Relaxed point defects in MgCd3S4 (P-43m)

Each is one defect in a periodic cell, named by the atoms that it adds and removes. Nearby atoms may have rearranged, and its site needn't be the most stable one. Unless it was free, the lattice is the bulk crystal's, which may come from another functional.

As in place of one S atom (AsCd36Mg12S47, charge -1), relaxed in r2SCAN+rVV10:
96
Lattice="5.7987 11.5974 5.7987 5.7987 5.7987 -11.5974 -5.7987 11.5974 -5.7987" pbc="T T T"
Cd 0.006 14.526 -14.503
S 1.416 15.968 -12.991
Cd 2.925 8.702 -11.591
Cd 2.895 14.483 -11.61
Mg -0.001 17.403 -11.633
Cd 2.894 20.3 -11.638
S 4.356 10.225 -10.183
S 1.397 13.006 -10.208
S -1.406 16 -10.214
S 4.388 15.979 -10.197
S 1.406 18.814 -10.209
S 4.381 21.789 -10.198
Cd 2.926 5.819 -8.703
Cd 5.842 8.686 -8.731
Cd -2.901 11.616 -8.674
Cd 2.871 11.606 -8.703
Cd -0.003 14.505 -8.729
Cd 5.78 14.476 -8.714
Cd 2.899 17.408 -8.724
Cd 5.796 20.305 -8.707
Cd 2.9 23.201 -8.705
S 4.362 7.228 -7.186
S 1.388 10.201 -7.209
S 7.188 10.227 -7.178
S -1.38 13.025 -7.242
S 4.369 13.01 -7.203
S 1.417 15.994 -7.238
S 7.186 15.972 -7.227
S 4.393 18.806 -7.218
S 1.405 21.79 -7.216
S 7.207 21.782 -7.214
S 4.388 24.607 -7.217
Cd -2.9 8.725 -5.793
Cd 2.875 8.707 -5.808
Mg -0.031 11.604 -5.802
Mg 5.772 11.603 -5.789
Cd -2.925 14.485 -5.766
Cd 2.881 14.503 -5.803
Cd 8.656 14.453 -5.821
Mg 0.014 17.402 -5.829
Mg 5.8 17.395 -5.806
Cd 2.911 20.31 -5.809
Mg 5.794 23.193 -5.81
As -4.45 12.964 -4.46
S 1.395 7.208 -4.407
S -1.389 10.169 -4.385
S 4.363 10.196 -4.385
S 1.392 13.015 -4.395
S 7.174 12.998 -4.374
S 10.123 15.93 -4.406
S -1.375 16.026 -4.414
S 4.384 15.99 -4.396
S 1.428 18.796 -4.426
S 7.205 18.806 -4.399
S 4.385 21.795 -4.392
Cd 0.009 2.904 -2.877
Cd 2.899 5.809 -2.932
Cd -0.005 8.685 -2.907
Cd 5.798 8.706 -2.921
Cd 2.878 11.609 -2.902
Cd -2.931 11.653 -2.935
Cd -0.038 14.502 -2.909
Cd 5.792 14.512 -2.891
Cd -2.914 17.358 -2.918
Cd 2.895 17.402 -2.901
Cd -0.017 20.251 -2.943
Cd 5.797 20.299 -2.905
S 1.398 21.728 -1.476
S 1.418 4.428 -1.448
S -1.407 7.197 -1.412
S 4.398 7.212 -1.433
S 1.406 10.181 -1.413
S -1.384 13.002 -1.388
S 4.383 13.007 -1.408
S 1.401 15.99 -1.42
S 7.209 15.997 -1.417
S -1.425 18.785 -1.428
S 4.384 18.807 -1.414
Mg -0.006 5.776 -0.01
Cd 2.889 8.677 -0.02
Mg -0.002 11.589 -0.005
Mg 5.794 11.596 0
Cd 2.892 14.507 -0.006
Cd 8.695 14.5 -0.004
Mg -0.004 17.4 -0.007
Mg 5.791 17.394 -0.007
S 1.401 7.197 1.398
S 4.374 10.173 1.387
S 1.392 13.015 1.389
S 7.201 13.007 1.404
S 4.386 15.983 1.406
S 1.402 18.81 1.4
Cd 2.864 11.585 2.862
Cd 2.894 17.401 2.892
S 4.335 12.998 4.333
Mg 5.715 11.509 5.711

As in place of one S atom (AsCd36Mg12S47, atomic moments summing to 0.6 μB), relaxed in r2SCAN+rVV10:
96
Lattice="5.7987 11.5974 5.7987 5.7987 5.7987 -11.5974 -5.7987 11.5974 -5.7987" pbc="T T T"
Cd 0.02 14.547 -14.507
S 1.451 16.026 -13.023
Cd 2.886 8.722 -11.59
Mg -0.004 11.615 -11.607
Cd 2.923 14.504 -11.623
Mg 0.016 17.382 -11.582
Cd 2.903 20.329 -11.572
S 4.403 10.159 -10.158
S 1.443 13.004 -10.222
S -1.398 15.976 -10.18
S 4.398 15.984 -10.186
S 1.419 18.809 -10.188
S 4.397 21.82 -10.171
Cd 0.003 8.71 -8.702
Cd 2.907 11.595 -8.702
Cd 0.055 14.5 -8.731
Cd 5.801 14.479 -8.705
Cd 2.912 17.4 -8.7
Cd 0.007 20.297 -8.694
Cd 5.803 20.315 -8.694
Cd 2.907 23.224 -8.683
Cd 5.744 8.628 -8.586
S -1.312 12.952 -7.29
S 1.427 10.176 -7.205
S 7.197 10.192 -7.188
S 4.391 13.003 -7.205
S 1.426 15.987 -7.212
S 7.203 15.979 -7.218
S 4.401 18.809 -7.214
S 1.414 21.798 -7.211
S 7.207 21.813 -7.209
S 4.41 24.646 -7.215
S 4.317 7.162 -7.117
Cd -2.774 14.418 -5.866
Cd 2.9 2.911 -5.802
Mg -0.006 5.819 -5.807
Cd -2.907 8.747 -5.785
Mg 0.025 11.578 -5.791
Mg 5.794 11.601 -5.788
Cd 2.909 14.497 -5.798
Cd 8.681 14.475 -5.81
Mg 0.014 17.396 -5.81
Mg 5.803 17.397 -5.806
Cd 2.904 20.298 -5.814
Cd 2.875 8.702 -5.75
S 1.385 7.202 -4.362
S -1.414 10.222 -4.36
S 4.392 10.191 -4.377
As -4.447 13.007 -4.449
S 1.415 13.01 -4.387
S 7.197 13.008 -4.379
S -1.389 15.986 -4.407
S 4.391 15.999 -4.39
S 10.16 15.982 -4.415
S 1.421 18.803 -4.407
S 7.204 18.809 -4.395
S 4.394 21.786 -4.408
Cd 0.011 2.922 -2.918
Cd -2.899 5.82 -2.903
Cd 2.903 5.793 -2.898
Cd -0.016 8.704 -2.884
Cd 2.903 11.602 -2.892
Cd 0.032 14.53 -2.902
Cd 5.79 14.502 -2.898
Cd -2.904 17.363 -2.908
Cd 2.918 17.425 -2.897
Cd 8.685 17.393 -2.904
Cd -0.011 20.27 -2.925
Cd 2.894 23.186 -2.92
Cd -2.818 11.74 -2.835
S 1.448 4.352 -1.397
S -1.383 7.178 -1.392
S 4.398 7.203 -1.414
S 1.416 10.186 -1.408
S 4.388 13.012 -1.402
S 1.43 16.022 -1.406
S 7.194 15.991 -1.408
S -1.419 18.791 -1.423
S 4.385 18.848 -1.395
S 1.387 21.774 -1.447
S -1.323 13.068 -1.33
Mg 0.022 5.753 0.015
Cd 2.896 8.68 -0.007
Mg 0.028 11.584 0.022
Mg 5.795 11.598 -0.001
Cd 2.907 14.516 -0.001
Mg 0.006 17.415 0.003
S 1.414 7.194 1.407
S 4.381 10.18 1.397
S 1.398 13.036 1.393
S 7.208 13.011 1.399
S 4.393 16.014 1.403
S 1.411 18.832 1.407
Cd 2.852 11.583 2.848
S 4.301 13.051 4.297
Mg 5.645 11.571 5.636

Li in place of one Mg atom (Cd18LiMg5S24, charge +1), relaxed in r2SCAN+rVV10:
48
Lattice="-5.7987 -5.7987 5.7987 -5.7987 5.7987 5.7987 -5.7987 0 -11.5974" pbc="T T T"
S -7.309 1.401 -7.214
S -10.25 -1.487 -7.126
Cd -8.588 -2.983 -5.958
Mg -5.824 -0.011 -5.842
Mg -11.588 -0.011 -5.75
Cd -8.598 2.959 -5.654
S -7.238 -1.46 -4.46
S -10.159 1.439 -4.426
S -4.406 1.354 -4.432
Cd -8.654 0.018 -2.975
Cd -11.545 3.016 -3.019
Cd -2.953 0.011 -2.859
Cd -14.457 0.202 -2.85
Cd -5.686 2.797 -2.822
Cd -11.917 -2.597 -2.587
S -12.755 1.43 -1.47
S -10.165 4.481 -1.499
S -10.084 -1.426 -1.444
S -4.429 -1.439 -1.42
S -7.228 1.4 -1.405
S -15.731 -0.753 -0.745
Cd -8.737 2.961 -0.09
Cd -8.679 -2.958 0.029
Mg -11.425 0.03 0.013
Mg -5.821 -0.038 -0.022
Li -0.493 -0.016 -0.009
S -15.722 0.739 0.741
S -12.739 -1.46 1.421
S -7.238 -1.401 1.409
S -4.425 1.387 1.425
S -10.094 1.463 1.431
S -7.26 4.434 1.399
S -1.55 -1.433 1.46
Cd -6.196 2.605 2.627
Cd -14.335 -0.105 2.808
Cd -5.887 -2.907 2.931
Cd -3.02 -0.086 2.941
Cd -8.721 -0.044 2.938
Cd -11.605 2.901 2.858
S -13.027 1.411 4.331
S -7.324 -4.342 4.367
S -10.214 -1.394 4.436
S -7.252 1.393 4.479
Cd -8.743 -2.908 5.803
Mg -11.631 0.023 5.787
Cd -8.792 2.902 5.857
S -7.306 -1.366 7.244
S -10.266 1.395 7.256

Li in place of one Mg atom (Cd18LiMg5S24, charge +3), relaxed in r2SCAN+rVV10:
48
Lattice="-5.7987 -5.7987 5.7987 -5.7987 5.7987 5.7987 -5.7987 0 -11.5974" pbc="T T T"
S -7.302 1.377 -7.234
Cd -8.564 -2.908 -5.987
Mg -11.607 -0.02 -5.761
Mg -5.826 0.001 -5.82
Cd -8.558 2.84 -5.606
S -7.241 -1.444 -4.443
S -10.191 1.416 -4.409
S -4.405 1.374 -4.417
Cd -11.545 2.986 -2.984
Cd -8.665 0.02 -2.945
Cd -2.964 0.021 -2.856
Cd -14.428 0.224 -2.939
Cd -5.71 2.832 -2.844
Cd -11.929 -2.591 -2.581
S -10.183 4.475 -1.479
S -10.098 -1.431 -1.436
S -4.431 -1.42 -1.408
S -12.789 1.411 -1.445
S -7.232 1.429 -1.417
S -15.644 -0.768 -0.757
Li -0.512 -0.115 -0.066
Cd -8.708 2.976 -0.066
Cd -8.681 -2.949 0.037
Mg -11.395 0.045 0.02
Mg -5.85 -0.02 -0.023
S -15.69 0.667 0.674
S -12.781 -1.421 1.402
S -7.247 -1.398 1.413
S -4.432 1.389 1.416
S -10.081 1.484 1.444
S -7.25 4.467 1.417
S -1.527 -1.439 1.483
Cd -6.198 2.608 2.62
Cd -11.6 2.905 2.85
Cd -5.901 -2.905 2.923
Cd -14.334 -0.13 2.885
Cd -3.047 -0.086 2.927
Cd -8.718 -0.037 2.95
S -13.025 1.429 4.333
S -7.293 -4.358 4.391
S -10.218 -1.39 4.431
S -4.469 -1.494 4.464
S -7.253 1.41 4.481
Cd -8.77 -2.923 5.788
Mg -11.626 0.035 5.785
Cd -8.783 2.921 5.834
S -7.309 -1.396 7.223
S -10.26 1.43 7.244

Li in place of one Mg atom (Cd18LiMg5S24, charge +2, atomic moments summing to 0.7 μB), relaxed in r2SCAN+rVV10:
48
Lattice="-5.7987 -5.7987 5.7987 -5.7987 5.7987 5.7987 -5.7987 0 -11.5974" pbc="T T T"
S -7.299 1.386 -7.228
Cd -8.56 -2.898 -6.005
Mg -11.612 -0.018 -5.757
Mg -5.821 -0.003 -5.822
Cd -8.576 2.847 -5.607
S -7.234 -1.449 -4.444
S -10.189 1.413 -4.403
S -4.4 1.369 -4.428
Cd -8.656 0.013 -2.955
Cd -11.554 2.999 -2.999
Cd -2.958 0.023 -2.851
Cd -14.439 0.233 -2.937
Cd -5.7 2.819 -2.849
Cd -11.93 -2.583 -2.581
S -12.785 1.414 -1.462
S -10.184 4.459 -1.472
S -10.09 -1.435 -1.442
S -4.436 -1.419 -1.419
S -7.23 1.421 -1.421
S -15.646 -0.746 -0.737
Cd -8.717 2.957 -0.066
Cd -8.672 -2.951 0.033
Mg -11.404 0.04 0.002
Mg -5.841 -0.024 -0.027
Li -0.503 -0.043 -0.001
S -15.645 0.691 0.698
S -12.781 -1.434 1.393
S -7.248 -1.39 1.408
S -4.434 1.39 1.42
S -10.094 1.464 1.437
S -7.26 4.451 1.413
S -1.535 -1.433 1.473
Cd -6.216 2.593 2.618
Cd -5.905 -2.895 2.919
Cd -14.319 -0.158 2.909
Cd -3.039 -0.082 2.927
Cd -8.722 -0.041 2.947
Cd -11.592 2.904 2.857
S -13.017 1.419 4.336
S -7.287 -4.356 4.387
S -10.224 -1.397 4.426
S -4.468 -1.479 4.458
S -7.262 1.404 4.486
Cd -8.768 -2.926 5.78
Mg -11.627 0.02 5.791
Cd -8.797 2.925 5.841
S -7.316 -1.394 7.226
S -10.275 1.426 7.241

Li in place of one Mg atom (Cd36LiMg11S48, charge -1), relaxed in r2SCAN+rVV10:
96
Lattice="5.7987 11.5974 5.7987 5.7987 5.7987 -11.5974 -5.7987 11.5974 -5.7987" pbc="T T T"
S 1.387 18.794 -16.007
Cd 2.864 17.431 -14.53
Cd 2.902 23.196 -14.492
S 4.393 13.002 -13.001
S 1.412 15.988 -13.011
S 4.39 18.799 -13.004
S 4.387 24.604 -13.007
Mg -0.002 11.599 -11.596
Mg 5.797 11.582 -11.596
Cd 2.894 14.501 -11.608
Mg 0.001 17.4 -11.612
Mg 5.797 17.394 -11.597
Cd 2.901 20.303 -11.609
Mg 5.798 23.206 -11.595
S 4.382 10.19 -10.182
S 1.407 13.013 -10.188
S 7.203 13.003 -10.191
S -1.407 15.996 -10.194
S 4.387 15.985 -10.186
S 1.408 18.811 -10.191
S 7.203 18.8 -10.19
S 4.387 21.788 -10.186
S 7.209 24.605 -10.184
Cd 5.824 8.673 -8.728
Cd 2.896 11.596 -8.701
Cd -0.011 14.498 -8.697
Cd 5.807 14.501 -8.693
Cd 2.903 17.405 -8.699
Cd 8.727 17.428 -8.666
Cd 5.808 20.301 -8.697
Cd 2.901 23.212 -8.699
Cd 8.693 23.195 -8.699
Cd 5.772 26.128 -8.731
S 4.387 7.215 -7.208
S 1.401 10.197 -7.203
S 7.199 10.193 -7.207
S -1.41 13.014 -7.208
S 4.385 13.01 -7.206
S 1.41 15.993 -7.212
S 7.208 15.988 -7.209
S 4.392 18.81 -7.204
S 10.204 18.791 -7.187
S 1.411 21.792 -7.207
S 7.207 21.789 -7.2
S 4.397 24.608 -7.206
Mg -0.002 5.799 -5.796
Cd 2.898 8.698 -5.808
Mg -0.016 11.601 -5.794
Mg 5.796 11.599 -5.799
Cd -2.932 14.471 -5.772
Cd 2.898 14.505 -5.795
Cd 8.729 14.528 -5.773
Mg -0.002 17.398 -5.798
Mg 5.809 17.398 -5.795
Li 11.584 17.396 -5.796
Cd 2.901 20.303 -5.787
Cd 8.725 20.268 -5.823
S 1.408 7.214 -4.389
S -1.415 10.189 -4.384
S 4.383 10.193 -4.387
S 1.405 13.012 -4.388
S 7.201 13.009 -4.396
S -1.411 15.991 -4.396
S 4.388 15.993 -4.384
S 10.201 16.006 -4.406
S 1.401 18.808 -4.393
S 7.203 18.813 -4.385
S 4.388 21.799 -4.385
Cd 2.895 5.797 -2.899
Cd -0.012 8.702 -2.901
Cd 5.801 8.706 -2.898
Cd 2.896 11.606 -2.893
Cd -0.013 14.504 -2.896
Cd 5.809 14.504 -2.895
Cd 2.897 17.413 -2.894
Cd 8.726 17.377 -2.93
Cd 0.025 20.328 -2.865
Cd 5.791 20.297 -2.899
Cd 2.865 23.175 -2.866
S 1.412 4.392 -1.413
S 4.39 7.212 -1.411
S 1.41 10.186 -1.408
S 4.391 13.011 -1.404
S 1.409 15.99 -1.408
S 7.209 16 -1.407
S 4.389 18.809 -1.398
S 1.39 21.806 -1.39
Cd 2.904 8.702 0.011
Mg 5.799 11.599 0.014
Cd 2.898 14.502 0.012
Cd 8.695 14.498 -0.004
Cd 2.865 20.328 -0.023
S 4.386 10.189 1.413
S 7.21 13.014 1.409
S 4.395 15.989 1.413
Cd 5.772 14.467 2.932

Li in place of one Mg atom (Cd36LiMg11S48, atomic moments summing to 0.7 μB), loosely relaxed in r2SCAN+rVV10:
96
Lattice="5.7987 11.5974 5.7987 5.7987 5.7987 -11.5974 -5.7987 11.5974 -5.7987" pbc="T T T"
S 1.39 18.785 -15.996
Cd 2.864 17.431 -14.524
S 4.39 13.002 -13
S 1.411 15.982 -13.009
S 4.388 18.797 -13.002
S 4.38 24.607 -13.009
Mg -0.006 11.601 -11.591
Mg 5.798 11.587 -11.592
Cd 2.896 14.501 -11.599
Mg 0.002 17.398 -11.609
Mg 5.795 17.396 -11.594
Cd 2.899 20.298 -11.607
Mg 5.796 23.209 -11.594
S 4.384 10.181 -10.181
S 1.404 13.01 -10.18
S 7.204 13.005 -10.187
S -1.412 15.992 -10.187
S 4.386 15.986 -10.183
S 1.405 18.808 -10.189
S 7.203 18.8 -10.187
S 4.388 21.788 -10.187
S 7.212 24.608 -10.178
Cd -0.007 8.704 -8.695
Cd 5.835 8.674 -8.729
Cd 2.901 11.596 -8.698
Cd 8.695 11.593 -8.694
Cd -0.009 14.5 -8.69
Cd 5.805 14.503 -8.692
Cd 2.9 17.402 -8.696
Cd 8.724 17.43 -8.665
Cd 5.806 20.298 -8.696
Cd 2.899 23.203 -8.701
Cd 8.695 23.19 -8.694
Cd 5.773 26.127 -8.727
S 4.387 7.215 -7.214
S 1.403 10.194 -7.204
S 7.198 10.191 -7.203
S -1.425 13.014 -7.202
S 4.385 13.01 -7.205
S 1.408 15.991 -7.205
S 7.213 15.986 -7.207
S 4.389 18.81 -7.199
S 10.197 18.787 -7.19
S 1.407 21.795 -7.203
S 7.203 21.789 -7.195
S 4.389 24.61 -7.205
Cd 2.896 2.904 -5.799
Mg -0.005 5.806 -5.798
Cd 2.899 8.702 -5.801
Mg -0.019 11.599 -5.79
Mg 5.796 11.6 -5.797
Cd -2.94 14.47 -5.755
Cd 2.898 14.501 -5.793
Cd 8.728 14.528 -5.773
Mg -0.005 17.399 -5.793
Mg 5.811 17.4 -5.796
Li 11.586 17.402 -5.808
Cd 2.894 20.299 -5.789
Cd 8.731 20.272 -5.831
S 1.41 7.21 -4.386
S -1.422 10.185 -4.382
S 4.385 10.192 -4.384
S 1.402 13.009 -4.388
S 7.205 13.013 -4.392
S -1.413 15.989 -4.393
S 4.388 15.998 -4.385
S 10.195 15.997 -4.397
S 1.398 18.814 -4.384
S 7.214 18.818 -4.383
S 4.375 21.797 -4.376
Cd 2.892 5.797 -2.89
Cd -0.01 8.705 -2.898
Cd 5.798 8.702 -2.895
Cd 2.893 11.603 -2.893
Cd -0.015 14.5 -2.894
Cd 5.8 14.502 -2.898
Cd 2.89 17.406 -2.893
Cd 8.728 17.381 -2.928
Cd 0.02 20.33 -2.861
Cd 2.86 23.178 -2.859
S 1.41 4.381 -1.407
S 4.386 7.21 -1.407
S 1.407 10.187 -1.407
S 4.391 13.011 -1.403
S 1.404 15.989 -1.404
S 7.211 15.998 -1.413
S 4.382 18.815 -1.402
S 1.387 21.801 -1.389
Cd 2.899 8.704 0.01
Mg 5.794 11.601 0.019
Cd 2.894 14.499 0.013
Cd 2.859 20.333 -0.023
S 4.382 10.188 1.419
S 7.207 13.019 1.423
S 4.396 15.989 1.411
Cd 5.759 14.473 2.94

P in place of one S atom (Cd18Mg6PS23, charge +1), relaxed in r2SCAN+rVV10:
48
Lattice="-5.7987 -5.7987 5.7987 -5.7987 5.7987 5.7987 -5.7987 0 -11.5974" pbc="T T T"
S -7.281 1.416 -7.232
S -10.237 -1.465 -7.118
Cd -8.622 -3.016 -5.85
Mg -5.799 -0.011 -5.869
Mg -11.585 -0.007 -5.744
Cd -8.575 3.001 -5.677
P -9.978 -4.919 -4.927
S -7.201 -1.428 -4.475
S -4.404 1.383 -4.458
S -10.137 1.459 -4.458
Cd -8.644 0.019 -3.002
Cd -11.47 3.019 -2.991
Cd -3.024 -0.046 -2.937
Cd -14.427 0.182 -2.789
Cd -5.714 2.798 -2.844
Cd -11.799 -2.72 -2.721
S -10.079 -1.445 -1.495
S -12.745 1.473 -1.469
S -10.112 4.474 -1.471
S -4.439 -1.467 -1.428
S -7.216 1.379 -1.407
S -15.738 -0.702 -0.696
Cd -8.725 2.926 -0.081
Cd -8.659 -2.943 -0.003
Mg -5.825 -0.06 -0.027
Mg -11.441 0.004 -0.032
Mg -0.565 0.07 0.073
S -12.742 -1.436 1.432
S -7.221 -1.421 1.424
S -10.103 1.43 1.412
S -4.408 1.374 1.404
S -7.243 4.404 1.417
S -1.62 -1.506 1.49
Cd -6.17 2.578 2.64
Cd -14.382 -0.001 2.767
Cd -11.627 2.873 2.826
Cd -5.831 -2.893 2.947
Cd -8.731 -0.055 2.919
Cd -3.034 -0.047 2.992
S -7.431 -4.312 4.307
S -10.234 -1.389 4.418
S -12.994 1.401 4.355
S -7.26 1.377 4.476
Cd -8.782 -2.833 5.834
Mg -11.635 0.009 5.802
Cd -8.856 2.822 5.827
S -7.287 -1.368 7.256
S -10.263 1.346 7.301

P in place of one S atom (Cd18Mg6PS23, charge +3), loosely relaxed in r2SCAN+rVV10:
48
Lattice="-5.7987 -5.7987 5.7987 -5.7987 5.7987 5.7987 -5.7987 0 -11.5974" pbc="T T T"
S -7.082 -0.929 -9.922
P -5.331 0.278 -9.477
S -7.52 1.461 -6.934
Cd -8.44 -2.557 -6.054
Mg -11.628 -0.016 -5.731
Mg -5.886 0.192 -5.744
Cd -8.881 3.067 -5.587
S -12.937 -1.521 -4.366
S -7.135 -1.373 -4.354
S -10.277 1.428 -4.316
Cd -2.84 0.061 -2.957
Cd -8.783 -0.059 -2.917
Cd -14.351 -0.043 -2.939
Cd -11.699 2.829 -2.895
Cd -11.827 -3.143 -2.784
S -10.415 4.992 -1.958
S -10.258 -1.55 -1.539
S -4.274 -1.358 -1.456
S -7.176 1.354 -1.549
S -6.987 -4.22 -1.265
S -13.008 1.403 -1.329
Mg -11.485 -0.052 -0.063
Mg -5.776 -0.038 -0.089
Cd -8.711 -2.818 -0.024
Cd -8.323 2.575 0.237
S -4.426 1.419 1.293
S -7.185 4.459 1.324
S -10.113 -4.368 1.364
S -12.904 -1.412 1.386
S -7.201 -1.354 1.356
S -10.148 1.395 1.376
Cd -5.83 -2.876 2.789
Cd -5.78 2.909 2.775
Cd -11.476 -2.922 2.887
Cd -8.654 -0.025 2.92
Cd -11.471 2.947 2.855
Cd -3.2 0.213 3.082
Cd -13.825 -0.16 3.23
S -7.17 -4.338 4.337
S -4.506 -1.461 4.428
S -10.157 -1.39 4.393
S -7.105 1.423 4.353
Mg -5.823 5.645 5.426
Cd -8.816 2.718 5.546
Cd -8.668 -2.893 5.78
Mg -11.418 0.052 5.872
S -10.03 1.469 7.29
S -10.111 -1.466 10.036

P in place of one S atom (Cd18Mg6PS23, charge +2, atomic moments summing to 0.6 μB), relaxed in r2SCAN+rVV10:
48
Lattice="-5.7987 -5.7987 5.7987 -5.7987 5.7987 5.7987 -5.7987 0 -11.5974" pbc="T T T"
S -7.289 1.389 -7.264
S -10.226 -1.565 -7.037
Mg -5.785 0.014 -5.887
Cd -8.498 -3.011 -5.827
Mg -11.598 -0.033 -5.752
Cd -8.542 2.907 -5.665
S -7.159 -1.406 -4.461
S -10.157 1.449 -4.466
S -4.414 1.405 -4.466
Cd -8.636 0.031 -3.003
Cd -11.492 3.006 -3.009
Cd -3.036 -0.014 -2.931
Cd -14.387 0.191 -2.859
Cd -5.716 2.83 -2.859
Cd -11.849 -2.649 -2.655
S -10.12 4.524 -1.558
S -10.051 -1.443 -1.496
S -12.735 1.439 -1.47
S -4.427 -1.432 -1.4
S -7.219 1.41 -1.428
S -15.764 -0.697 -0.713
Cd -8.728 2.964 -0.121
Cd -8.647 -2.928 0.023
Mg -11.375 0.022 -0.041
Mg -5.842 -0.033 -0.02
Mg -0.641 -0.013 0.067
P -15.786 0.8 0.797
S -12.759 -1.415 1.367
S -7.213 -1.411 1.44
S -10.078 1.464 1.4
S -7.279 4.431 1.4
S -1.672 -1.54 1.526
S -4.44 1.37 1.451
Cd -6.227 2.6 2.629
Cd -14.24 -0.025 2.837
Cd -11.561 2.912 2.837
Cd -8.723 -0.039 2.921
Cd -5.855 -2.899 2.96
Cd -3.099 -0.09 3.023
S -7.433 -4.316 4.34
S -10.238 -1.378 4.408
S -12.955 1.453 4.362
S -7.258 1.38 4.487
Cd -8.838 -2.862 5.841
Mg -11.632 0.004 5.807
Cd -8.889 2.795 5.824
S -7.299 -1.397 7.233
S -10.287 1.337 7.324

P in place of one S atom (Cd36Mg12PS47, charge -1), relaxed in r2SCAN+rVV10:
96
Lattice="5.7987 11.5974 5.7987 5.7987 5.7987 -11.5974 -5.7987 11.5974 -5.7987" pbc="T T T"
Cd 0.002 14.525 -14.502
S 1.416 15.978 -13.003
Cd 2.921 8.703 -11.592
Cd 2.889 14.49 -11.616
Mg -0.004 17.4 -11.632
Cd 2.89 20.296 -11.643
S 4.366 10.211 -10.18
S 1.397 13.007 -10.204
S -1.409 15.998 -10.21
S 4.384 15.979 -10.197
S 1.403 18.811 -10.209
S 4.377 21.784 -10.201
Cd 5.868 8.644 -8.769
Cd 2.922 5.817 -8.701
Cd -2.902 11.615 -8.674
Cd 2.878 11.599 -8.707
Cd -0.01 14.501 -8.719
Cd 5.781 14.478 -8.713
Cd 2.894 17.405 -8.721
Cd 5.792 20.302 -8.708
Cd 2.897 23.199 -8.708
S 4.371 7.228 -7.197
S 1.389 10.198 -7.21
S 7.18 10.208 -7.196
S -1.394 13.026 -7.228
S 4.369 13.008 -7.205
S 1.412 15.993 -7.232
S 7.186 15.975 -7.225
S 4.388 18.805 -7.216
S 1.403 21.789 -7.217
S 7.203 21.781 -7.214
S 4.385 24.605 -7.218
Cd -2.902 8.724 -5.793
Cd 2.881 8.701 -5.812
Mg -0.032 11.601 -5.803
Mg 5.777 11.595 -5.799
Cd 2.88 14.5 -5.804
Cd 8.667 14.467 -5.817
Mg 0.001 17.395 -5.82
Mg 5.798 17.395 -5.804
Cd 2.902 20.306 -5.806
Mg 5.792 23.194 -5.808
Cd -2.967 14.443 -5.737
S 1.396 7.208 -4.404
S -1.402 10.178 -4.382
S 4.366 10.194 -4.388
P -4.44 12.974 -4.446
S 1.391 13.012 -4.396
S 7.179 12.998 -4.384
S 10.137 15.947 -4.406
S -1.397 16.007 -4.42
S 4.38 15.99 -4.395
S 1.415 18.798 -4.418
S 7.202 18.807 -4.398
S 4.38 21.794 -4.392
Cd -2.973 11.679 -2.975
Cd 0.004 2.904 -2.877
Cd 2.893 5.802 -2.922
Cd -0.014 8.691 -2.909
Cd 5.795 8.701 -2.92
Cd 2.878 11.605 -2.905
Cd -0.046 14.497 -2.91
Cd 5.792 14.507 -2.896
Cd -2.915 17.356 -2.917
Cd 2.889 17.4 -2.901
Cd -0.016 20.267 -2.927
Cd 5.794 20.299 -2.904
S 1.396 21.746 -1.457
S 1.418 4.413 -1.435
S -1.41 7.196 -1.412
S 4.394 7.21 -1.429
S 1.403 10.181 -1.413
S -1.404 12.992 -1.405
S 4.382 13.007 -1.41
S 1.395 15.985 -1.422
S 7.205 15.995 -1.418
S -1.427 18.786 -1.427
S 4.38 18.806 -1.413
Mg -0.008 5.774 -0.009
Cd 2.887 8.68 -0.016
Mg -0.013 11.591 -0.013
Mg 5.793 11.597 0.001
Cd 2.888 14.503 -0.007
Cd 8.693 14.5 -0.004
Mg -0.007 17.398 -0.007
Mg 5.789 17.394 -0.005
S 1.399 7.197 1.398
S 4.374 10.176 1.39
S 1.388 13.009 1.389
S 7.2 13.008 1.405
S 4.382 15.982 1.405
S 1.399 18.809 1.401
Cd 2.87 11.591 2.872
Cd 2.891 17.4 2.893
S 4.346 12.997 4.348
Mg 5.758 11.557 5.758
